Relaxed crystal structures

NaMgPS4 (I-4), relaxed in HSEsol:
{"group": "I-4", "cell": {"a": 6.37, "c": 8.729}, "sites": [["Na", "2a", 0, 0, 0], ["Mg", "2b", 0, 0, 0.5], ["P", "2c", 0, 0.5, 0.25], ["S", "8g", 0.1775, 0.2882, 0.3675]]}

MgCdGe2P4 (I-4), relaxed in HSEsol:
{"group": "I-4", "cell": {"a": 5.714, "c": 10.649}, "sites": [["Mg", "2a", 0, 0, 0], ["Cd", "2c", 0, 0.5, 0.25], ["Ge", "2b", 0, 0, 0.5], ["Ge", "2d", 0, 0.5, 0.75], ["P", "8g", 0.2182, 0.2522, 0.6236]]}

Sr2MgP2 (Cmc21), relaxed in HSEsol:
{"group": "Cmc2_1", "cell": {"a": 4.294, "b": 16.258, "c": 7.5}, "sites": [["Sr", "4a", 0, 0.0386, 0], ["Sr", "4a", 0, 0.2039, 0.3365], ["Mg", "4a", 0, 0.4053, 0.1481], ["P", "4a", 0, 0.1709, 0.7297], ["P", "4a", 0, 0.4415, 0.7996]]}

Mg2Si2As3P (C2), relaxed in HSEsol:
{"group": "C2", "cell": {"a": 11.92, "b": 5.861, "c": 5.823, "beta": 118.67}, "sites": [["Mg", "4c", 0.121, 0, 0.8644], ["Si", "4c", 0.123, 0.4879, 0.3784], ["As", "2a", 0, 0.7025, 0], ["As", "4c", 0.2501, 0.7408, 0.7141], ["P", "2b", 0, 0.2858, 0.5]]}

MgZnSi2P4 (I-4), relaxed in HSEsol:
{"group": "I-4", "cell": {"a": 5.502, "c": 10.361}, "sites": [["Mg", "2a", 0, 0, 0], ["Zn", "2c", 0, 0.5, 0.25], ["Si", "2b", 0, 0, 0.5], ["Si", "2d", 0, 0.5, 0.75], ["P", "8g", 0.2196, 0.2416, 0.6288]]}
